Relaxed surfaces of CaSrAuSb (P4/nmm)

Miller indices refer to the conventional cell with roughly a = 5.4 Å, c = 7.6 Å. A slab's termination, or an adsorbate's site, needn't be the most stable one. Unless it was free, the lattice is the bulk crystal's, which may come from another functional.

A (101) slab (6 Au, 6 Ca, 6 Sb and 6 Sr atoms), relaxed in r2SCAN:
24
Lattice="5.4318 0 0 0 9.4052 0 0 0 28.8294" pbc="T T F"
Au 1.358 0.682 8.026
Sr 4.074 2.192 8.771
Ca 1.358 7.193 9.007
Sb 1.358 4.115 9.843
Sb 4.074 8.422 9.939
Sr 1.358 0.844 11.117
Ca 4.074 5.425 11.122
Au 1.358 6.942 12.129
Au 4.074 2.451 12.195
Ca 1.358 3.949 13.241
Sr 4.074 8.587 13.321
Sb 4.074 5.309 14.357
Sb 1.358 0.953 14.473
Sr 1.358 7.08 15.508
Ca 4.074 2.313 15.588
Au 1.358 3.811 16.635
Au 4.074 8.725 16.7
Ca 1.358 0.837 17.707
Sr 4.074 5.418 17.713
Sb 1.358 7.246 18.89
Sb 4.074 2.147 18.986
Ca 4.074 8.474 19.823
Sr 1.358 4.07 20.058
Au 4.074 5.58 20.804

A (101) slab (6 Au, 6 Ca, 6 Sb and 6 Sr atoms), relaxed in r2SCAN:
24
Lattice="5.4318 0 0 0 9.4052 0 0 0 28.5767" pbc="T T F"
Au 4.074 2.504 8.02
Sr 4.074 8.853 8.704
Ca 1.358 3.745 8.79
Sb 4.074 5.526 9.534
Sb 1.358 0.791 9.995
Ca 4.074 2.416 10.965
Sr 1.358 6.991 11.011
Au 1.358 3.788 11.973
Au 4.074 8.724 12.088
Sr 4.074 5.522 13.119
Ca 1.358 0.729 13.22
Sb 4.074 2.293 14.162
Sb 1.358 7.101 14.415
Ca 4.074 8.664 15.356
Sr 1.358 3.871 15.458
Au 1.358 0.669 16.488
Au 4.074 5.605 16.603
Sr 4.074 2.402 17.565
Ca 1.358 6.977 17.611
Sb 4.074 8.602 18.582
Sb 1.358 3.867 19.043
Ca 4.074 5.648 19.786
Sr 1.358 0.54 19.873
Au 1.358 6.889 20.557

A (100) slab (6 Au, 6 Ca, 6 Sb and 6 Sr atoms), relaxed in r2SCAN:
24
Lattice="5.4318 0 0 0 7.6781 0 0 0 28.9796" pbc="T T F"
Sb 1.358 1.757 7.623
Sr 4.074 3.814 7.665
Ca 4.074 0.073 7.845
Au 1.358 5.925 7.938
Ca 1.358 0.03 10.416
Au 4.074 1.85 10.377
Sr 1.358 3.823 10.373
Sb 4.074 5.884 10.408
Sb 1.358 1.771 13.136
Sr 4.074 3.843 13.132
Au 1.358 5.882 13.139
Ca 4.074 7.677 13.132
Ca 1.358 0.001 15.848
Au 4.074 1.796 15.84
Sr 1.358 3.835 15.847
Sb 4.074 5.907 15.844
Sb 1.358 1.794 18.572
Sr 4.074 3.855 18.606
Au 1.358 5.828 18.603
Ca 4.074 7.649 18.564
Au 4.074 1.753 21.042
Ca 1.358 7.605 21.135
Sr 1.358 3.864 21.315
Sb 4.074 5.921 21.356

A (201) slab (8 Au, 8 Ca, 8 Sb and 8 Sr atoms), relaxed in r2SCAN:
32
Lattice="5.4318 0 0 0 16.2885 0 0 0 25.6418" pbc="T T F"
Ca 1.358 14.913 8
Sb 4.074 0.154 8.232
Au 1.358 8.548 8.572
Sr 1.358 2.219 8.916
Sr 4.074 10.181 8.875
Sb 1.358 12.259 9.515
Au 4.074 4.083 9.871
Ca 1.358 5.998 10.249
Ca 4.074 13.911 10.387
Sb 4.074 7.537 10.897
Au 1.358 15.702 10.937
Sr 4.074 1.294 11.493
Sr 1.358 9.528 11.538
Sb 1.358 3.308 12.111
Au 4.074 11.384 12.219
Ca 4.074 5.012 12.833
Ca 1.358 13.081 12.809
Au 1.358 6.709 13.423
Sb 4.074 14.785 13.531
Sr 1.358 0.511 14.149
Sr 4.074 8.565 14.104
Au 4.074 2.391 14.705
Sb 1.358 10.556 14.745
Ca 1.358 4.182 15.254
Ca 4.074 12.094 15.393
Au 1.358 14.01 15.771
Sb 4.074 5.834 16.127
Sr 4.074 15.874 16.726
Sr 1.358 7.912 16.767
Au 4.074 9.545 17.07
Sb 1.358 1.65 17.41
Ca 4.074 3.18 17.642

A (112) slab (8 Au, 8 Ca, 8 Sb and 8 Sr atoms), relaxed in r2SCAN:
32
Lattice="7.6818 0 0 0 10.861 0 0 0 23.7621" pbc="T T F"
Sb 0 8.034 7.662
Sr 1.887 0.006 7.84
Sr 5.795 0.006 7.84
Sb 0 2.801 7.819
Ca 1.839 5.407 7.903
Ca 5.843 5.407 7.903
Au 3.841 8.146 8.01
Au 3.841 2.74 8.117
Au 0 5.306 10.435
Sb 3.841 5.334 10.395
Ca 1.897 2.706 10.498
Ca 5.785 2.706 10.498
Sr 1.89 8.147 10.521
Sr 5.792 8.147 10.521
Au 0 0.11 10.556
Sb 3.841 0.095 10.611
Sb 0 2.611 13.152
Au 3.841 2.596 13.206
Sr 1.951 5.42 13.241
Sr 5.731 5.42 13.241
Ca 1.944 0 13.264
Ca 5.737 0 13.264
Au 3.841 8.261 13.327
Sb 0 8.233 13.367
Au 0 10.827 15.645
Au 0 5.421 15.752
Sr 1.954 2.7 15.922
Sr 5.728 2.7 15.922
Ca 2.002 8.16 15.859
Ca 5.68 8.16 15.859
Sb 3.841 10.766 15.943
Sb 3.841 5.533 16.1
